Relaxed structures: Pm-3m TbMg(110) on F-43m ZnS(110)

1 cell of TbMg(110) on 1 of ZnS(110), with [001] along [1-10]; the film is strained by +0.2% and +0.2% in the plane and +0.0% along its normal. The learned potential PET-MAD placed the film on the substrate, for up to three pairs of terminations. DFT then relaxed up to 6 Å on each side of the interface, with the rest of the substrate held and the rest of the film rigid, and the same atoms of each slab alone.

The interface (5 Mg, 10 S, 5 Tb and 10 Zn atoms), relaxed in r2SCAN+rVV10:
30
Lattice="3.7975 0 0 0 5.3705 0 0 0 43.2" pbc="T T F"
S 3.796 4.121 6.62
Zn 1.896 3.067 7.185
Zn 0.002 5.366 8.56
S 1.9 1.343 8.662
S 0.001 4.047 10.519
Zn 1.9 2.696 10.568
Zn 0 0 12.439
S 1.899 1.343 12.439
Zn 1.899 2.685 14.337
S 0 4.028 14.337
Zn 0 0 16.236
S 1.899 1.343 16.236
Zn 1.899 2.685 18.135
S 0 4.028 18.135
Zn 0.001 0.003 20.031
S 1.899 1.335 20.029
Zn 1.9 2.675 21.92
S 0.001 4.019 21.919
S 1.9 1.415 23.899
Zn 0.001 4.979 24.038
Tb 0.001 2.383 25.724
Mg 1.9 5.039 26.06
Mg 1.9 2.411 28.453
Tb 0.001 5.102 28.654
Tb 0.002 2.393 31.233
Mg 1.9 5.078 31.233
Mg 1.9 2.393 33.864
Tb 3.795 5.076 33.951
Tb 0.001 2.382 36.462
Mg 1.899 5.069 36.621

The strained slab of Pm-3m TbMg(110) alone (5 Mg and 5 Tb atoms), relaxed in r2SCAN+rVV10:
10
Lattice="3.7975 0 0 0 5.3705 0 0 0 24" pbc="T T F"
Mg 1.903 5.093 6.49
Tb 0.005 2.408 6.835
Tb 0.004 5.094 9.201
Mg 1.903 2.409 9.405
Tb 0.005 2.41 12.002
Mg 1.903 5.095 12.002
Mg 1.903 2.41 14.633
Tb 0 5.094 14.72
Tb 0.004 2.4 17.231
Mg 1.902 5.086 17.39
